Relaxed structures: GaAs/Al0.6875Ga0.3125As0.75P0.25 on GaAs0.125P0.875(110)

Each layer is strained to the substrate's lattice, and an alloy is one quasirandom cell.

Bulk Al0.6875Ga0.3125As0.75P0.25, strained in its (110) plane (11 Al, 12 As, 5 Ga and 4 P atoms), relaxed in r2SCAN+rVV10:
32
Lattice="7.7244 0 0 0 10.924 0 0 0 8.0699" pbc="T T T"
Ga 3.901 0.001 0.957
Al 7.68 0.02 0.959
As 1.919 4.063 0.984
As 5.805 4.066 0.985
Al 0.002 5.513 0.958
Al 3.86 5.467 1.007
As 1.921 9.554 0.989
P 5.799 9.554 0.982
As 3.868 1.329 3.018
As 7.719 1.321 3.019
Al 1.924 2.749 3.018
Al 5.801 2.758 3.023
As 3.876 6.823 3.021
As 7.712 6.816 3.019
Ga 1.93 8.232 3.029
Al 5.797 8.276 2.981
Al 3.868 0.043 5.099
Al 7.72 0.052 5.093
As 1.919 4.065 5.066
As 5.809 4.063 5.065
Ga 3.869 5.479 5.051
Al 7.72 5.525 5.095
As 5.799 9.547 5.063
As 1.926 9.556 5.067
P 3.869 1.337 7.073
P 7.719 1.341 7.068
Al 1.935 2.67 7.068
Al 5.791 2.68 7.063
As 3.87 6.816 7.07
P 7.715 6.827 7.069
Ga 1.894 8.18 7.062
Ga 5.829 8.215 7.101

A superlattice of the two layers (22 Al, 56 As, 42 Ga and 8 P atoms), relaxed in r2SCAN:
128
Lattice="7.7244 0 0 0 10.924 0 0 0 32.4623" pbc="T T T"
Ga 3.86 0.041 0.968
Ga 0.003 0.056 0.984
As 1.922 4.058 1.008
As 5.802 4.059 1.01
Ga 0 5.499 0.972
Ga 3.862 5.464 1.025
As 1.924 9.549 1.005
As 5.801 9.553 1.001
As 0.001 1.346 3.046
As 3.862 1.346 3.029
As 0.001 6.809 3.025
As 3.862 6.81 3.046
Ga 1.93 8.229 3.044
Ga 5.795 8.228 3.042
Ga 1.928 2.763 3.056
Ga 5.797 2.762 3.057
Ga 0 0.025 5.085
Ga 3.862 0.029 5.076
As 1.932 4.081 5.093
As 5.793 4.081 5.092
Ga 0 5.495 5.075
Ga 3.863 5.497 5.09
As 1.932 9.538 5.088
As 5.793 9.537 5.088
As 0 1.345 7.126
As 3.863 1.345 7.122
Ga 1.931 2.759 7.131
Ga 5.794 2.759 7.129
As 0 6.809 7.122
As 3.863 6.811 7.132
Ga 1.931 8.222 7.13
Ga 5.794 8.223 7.133
Ga 0 0.031 9.169
Ga 3.862 0.031 9.168
As 1.931 4.079 9.171
As 5.794 4.079 9.168
Ga 0 5.493 9.167
Ga 3.863 5.492 9.17
As 1.931 9.541 9.169
As 5.794 9.54 9.178
As 0.001 1.351 11.208
As 3.862 1.351 11.209
Ga 1.931 2.767 11.215
Ga 5.793 2.764 11.208
As 0.001 6.809 11.21
As 3.861 6.81 11.209
Ga 1.931 8.224 11.21
Ga 5.793 8.222 11.222
Ga 3.863 0.031 13.247
Ga 7.723 0.031 13.243
As 5.793 4.081 13.246
As 1.931 9.544 13.247
As 1.932 4.081 13.262
Ga 3.866 5.499 13.251
Ga 7.721 5.498 13.255
As 5.793 9.542 13.266
As 3.869 1.333 15.296
As 7.717 1.328 15.292
Ga 1.93 2.742 15.293
Ga 5.794 2.757 15.279
As 3.871 6.818 15.29
As 7.717 6.823 15.295
Ga 1.935 8.224 15.286
Ga 5.791 8.257 15.334
As 1.929 4.076 17.32
As 5.794 4.079 17.318
Al 0.001 5.495 17.33
Al 3.86 5.489 17.321
As 1.927 9.541 17.324
P 5.79 9.538 17.325
Ga 3.902 10.912 17.329
Al 7.676 10.911 17.324
Al 1.927 2.741 19.345
Al 5.797 2.751 19.348
Al 5.795 8.264 19.321
As 3.868 1.327 19.372
As 7.719 1.319 19.359
As 3.877 6.815 19.355
As 7.709 6.81 19.376
Ga 1.93 8.218 19.365
Al 3.868 0.037 21.443
Al 7.719 0.048 21.432
As 1.918 4.056 21.396
As 5.81 4.053 21.396
Ga 3.87 5.467 21.383
Al 7.72 5.514 21.442
As 5.799 9.543 21.399
As 1.925 9.552 21.4
P 3.868 1.334 23.412
P 7.72 1.336 23.406
Al 1.935 2.665 23.4
Al 5.791 2.674 23.398
As 3.87 6.807 23.402
P 7.716 6.82 23.41
Ga 1.895 8.173 23.396
Ga 5.83 8.208 23.434
Al 7.681 0.015 25.365
As 1.919 4.056 25.387
As 5.805 4.059 25.392
Al 0.002 5.505 25.366
Al 3.86 5.459 25.411
As 1.921 9.547 25.394
P 5.801 9.55 25.381
Ga 3.901 10.919 25.362
As 3.869 1.322 27.424
As 7.718 1.313 27.427
Al 1.924 2.737 27.418
Al 5.801 2.749 27.43
As 3.878 6.819 27.425
As 7.709 6.812 27.423
Ga 1.929 8.226 27.435
Al 5.798 8.272 27.376
Al 3.866 0.038 29.505
Al 7.72 0.048 29.506
As 1.917 4.059 29.459
As 5.81 4.056 29.473
Ga 3.867 5.467 29.452
Al 7.722 5.514 29.494
As 5.799 9.543 29.454
As 1.925 9.551 29.474
P 0.002 1.353 31.473
P 3.861 1.351 31.468
Al 1.933 2.681 31.466
Al 5.792 2.676 31.475
P 0 6.804 31.469
As 3.862 6.803 31.473
Ga 1.888 8.171 31.467
Ga 5.836 8.174 31.462
